Relaxed structures: R-3m KHoS2(0001) on P63/mmc MoTe2(0001)

6 cells of KHoS2(0001) on 8 of MoTe2(0001), with [1-100] along [11-20]; the film is strained by +2.4% and +2.4% in the plane and −1.7% along its normal. The learned potential PET-MAD placed the film on the substrate, for up to three pairs of terminations. DFT then relaxed up to 6 Å on each side of the interface, with the rest of the substrate held and the rest of the film rigid, and the same atoms of each slab alone.

The interface (18 Ho, 18 K, 32 Mo, 36 S and 64 Te atoms), relaxed in r2SCAN+rVV10:
168
Lattice="7.0916 0 0 0 12.2831 0 0 0 64" pbc="T T F"
Te 1.768 1.024 7.575
Te 5.314 1.024 7.575
Te 3.541 4.094 7.575
Te 7.087 4.094 7.575
Te 1.768 7.165 7.575
Te 5.314 7.165 7.575
Te 3.541 10.236 7.575
Te 7.087 10.236 7.575
Mo 3.539 2.048 9.365
Mo 7.085 2.048 9.365
Mo 1.766 5.119 9.365
Mo 5.312 5.119 9.365
Mo 3.539 8.19 9.365
Mo 7.085 8.19 9.365
Mo 1.766 11.26 9.365
Mo 5.312 11.26 9.365
Te 1.767 1.024 11.159
Te 5.313 1.024 11.159
Te 3.54 4.094 11.159
Te 7.086 4.094 11.159
Te 1.767 7.165 11.159
Te 5.313 7.165 11.159
Te 3.54 10.236 11.159
Te 7.086 10.236 11.159
Te 0 2.047 14.636
Te 3.546 2.047 14.636
Te 1.773 5.118 14.636
Te 5.319 5.118 14.636
Te 0 8.189 14.636
Te 3.546 8.189 14.636
Te 1.773 11.259 14.636
Te 5.319 11.259 14.636
Mo 1.773 1.024 16.432
Mo 5.319 1.024 16.432
Mo 0 4.094 16.432
Mo 3.546 4.094 16.432
Mo 1.773 7.165 16.432
Mo 5.319 7.165 16.432
Mo 0 10.236 16.432
Mo 3.546 10.236 16.432
Te 0 2.047 18.227
Te 3.546 2.047 18.227
Te 1.773 5.118 18.227
Te 5.319 5.118 18.227
Te 0 8.189 18.227
Te 3.546 8.189 18.227
Te 1.773 11.259 18.227
Te 5.319 11.259 18.227
Te 1.773 1.024 21.756
Te 5.319 1.024 21.756
Te 0 4.094 21.756
Te 3.546 4.094 21.756
Te 1.773 7.165 21.756
Te 5.319 7.165 21.756
Te 0 10.236 21.756
Te 3.546 10.236 21.756
Mo 0 2.047 23.551
Mo 3.546 2.047 23.551
Mo 1.773 5.118 23.551
Mo 5.319 5.118 23.551
Mo 0 8.189 23.551
Mo 3.546 8.189 23.551
Mo 1.773 11.259 23.551
Mo 5.319 11.259 23.551
Te 1.773 1.024 25.347
Te 5.319 1.024 25.347
Te 0 4.094 25.347
Te 3.546 4.094 25.347
Te 1.773 7.165 25.347
Te 5.319 7.165 25.347
Te 0 10.236 25.347
Te 3.546 10.236 25.347
Te 0.006 2.026 28.811
Te 3.571 2.026 28.8
Te 1.8 5.103 28.824
Te 5.337 5.114 28.802
Te 0.015 8.169 28.835
Te 3.572 8.171 28.825
Te 1.797 11.235 28.834
Te 5.338 11.229 28.814
Mo 1.8 1.028 30.599
Mo 5.322 0.985 30.609
Mo 3.595 4.064 30.604
Mo 7.089 4.083 30.597
Mo 5.33 7.136 30.63
Mo 1.803 7.16 30.619
Mo 0.005 10.221 30.625
Mo 3.587 10.209 30.626
Te 0.001 2.033 32.368
Te 3.57 2.03 32.406
Te 1.802 5.077 32.358
Te 5.341 5.092 32.423
Te 0.02 8.166 32.412
Te 3.567 8.168 32.431
Te 5.339 11.243 32.434
Te 1.8 11.264 32.376
K 1.366 1.875 35.599
K 1.245 6.032 35.633
K 1.252 10.036 35.616
S 2.474 3.947 37.447
S 6.054 1.886 37.459
S 6.03 5.989 37.496
S 2.469 8.032 37.474
S 6.034 10.069 37.491
S 2.476 12.107 37.451
Ho 3.702 1.887 38.845
Ho 0.099 3.931 38.896
Ho 3.688 5.981 38.866
Ho 0.092 8.03 38.924
Ho 3.691 10.076 38.866
Ho 0.1 12.125 38.897
S 1.324 1.888 40.32
S 4.835 3.927 40.324
S 1.314 5.976 40.337
S 4.829 8.029 40.342
S 1.315 10.082 40.338
S 4.836 12.131 40.325
K 6.03 1.888 42.451
K 2.484 3.935 42.451
K 6.03 5.982 42.451
K 2.484 8.029 42.451
K 6.03 10.077 42.451
K 2.484 12.124 42.451
S 3.665 1.888 44.59
S 0.119 3.936 44.59
S 3.665 5.983 44.59
S 0.119 8.03 44.59
S 3.665 10.077 44.59
S 0.119 12.124 44.59
Ho 1.303 1.888 46.027
Ho 4.848 3.935 46.027
Ho 1.303 5.982 46.027
Ho 4.848 8.03 46.027
Ho 1.303 10.077 46.027
Ho 4.848 12.124 46.027
S 6.029 1.887 47.465
S 2.484 3.935 47.465
S 6.029 5.982 47.465
S 2.484 8.029 47.465
S 6.029 10.076 47.465
S 2.484 12.123 47.465
K 3.666 1.888 49.603
K 0.12 3.935 49.603
K 3.666 5.982 49.603
K 0.12 8.029 49.603
K 3.666 10.077 49.603
K 0.12 12.124 49.603
S 1.28 1.889 51.721
S 4.867 3.936 51.718
S 1.28 5.983 51.721
S 4.867 8.03 51.718
S 1.28 10.077 51.721
S 4.867 12.124 51.718
Ho 6.005 1.883 53.212
Ho 2.507 3.932 53.152
Ho 6.005 5.978 53.212
Ho 2.507 8.027 53.152
Ho 6.005 10.072 53.212
Ho 2.507 12.121 53.152
S 3.653 1.888 54.615
S 3.653 5.982 54.615
S 3.653 10.077 54.615
S 0.137 3.934 54.659
S 0.137 8.028 54.659
S 0.137 12.122 54.659
K 1.331 1.884 56.475
K 1.331 5.979 56.475
K 1.331 10.073 56.475

The strained slab of R-3m KHoS2(0001) alone (18 Ho, 18 K and 36 S atoms), relaxed in r2SCAN+rVV10:
72
Lattice="7.0916 0 0 0 12.2831 0 0 0 34.56" pbc="T T F"
K 1.277 1.886 6.879
K 1.278 5.981 6.879
K 1.278 10.075 6.879
S 6.043 1.887 8.706
S 2.475 3.934 8.666
S 6.044 5.981 8.706
S 2.475 8.028 8.666
S 6.043 10.076 8.706
S 2.475 12.123 8.667
Ho 3.699 1.886 10.098
Ho 3.7 5.98 10.098
Ho 3.699 10.075 10.098
Ho 0.098 3.934 10.15
Ho 0.098 8.028 10.151
Ho 0.098 12.122 10.151
S 1.326 1.887 11.565
S 4.833 3.934 11.563
S 1.326 5.981 11.565
S 4.833 8.028 11.563
S 1.326 10.075 11.565
S 4.833 12.123 11.564
K 6.035 1.887 13.703
K 2.489 3.935 13.703
K 6.035 5.982 13.703
K 2.489 8.029 13.703
K 6.035 10.076 13.703
K 2.489 12.123 13.703
S 3.67 1.888 15.842
S 0.124 3.935 15.842
S 3.67 5.982 15.842
S 0.124 8.029 15.842
S 3.67 10.076 15.842
S 0.124 12.124 15.842
Ho 1.308 1.888 17.279
Ho 4.854 3.935 17.279
Ho 1.308 5.982 17.279
Ho 4.854 8.029 17.279
Ho 1.308 10.076 17.279
Ho 4.854 12.123 17.279
S 6.035 1.887 18.717
S 2.489 3.934 18.717
S 6.035 5.981 18.717
S 2.489 8.028 18.717
S 6.035 10.076 18.717
S 2.489 12.123 18.717
K 3.671 1.887 20.855
K 0.125 3.935 20.855
K 3.671 5.982 20.855
K 0.125 8.029 20.855
K 3.671 10.076 20.855
K 0.125 12.123 20.855
S 1.285 1.888 22.973
S 4.872 3.935 22.97
S 1.285 5.982 22.973
S 4.872 8.029 22.97
S 1.285 10.077 22.973
S 4.872 12.124 22.97
Ho 2.512 3.932 24.404
Ho 2.512 8.026 24.404
Ho 2.512 12.12 24.404
Ho 6.01 1.883 24.464
Ho 6.01 5.977 24.464
Ho 6.01 10.071 24.464
S 3.658 1.887 25.867
S 0.142 3.933 25.912
S 3.658 5.982 25.867
S 0.142 8.028 25.912
S 3.658 10.076 25.867
S 0.142 12.122 25.912
K 1.336 1.884 27.727
K 1.336 5.978 27.727
K 1.336 10.072 27.727
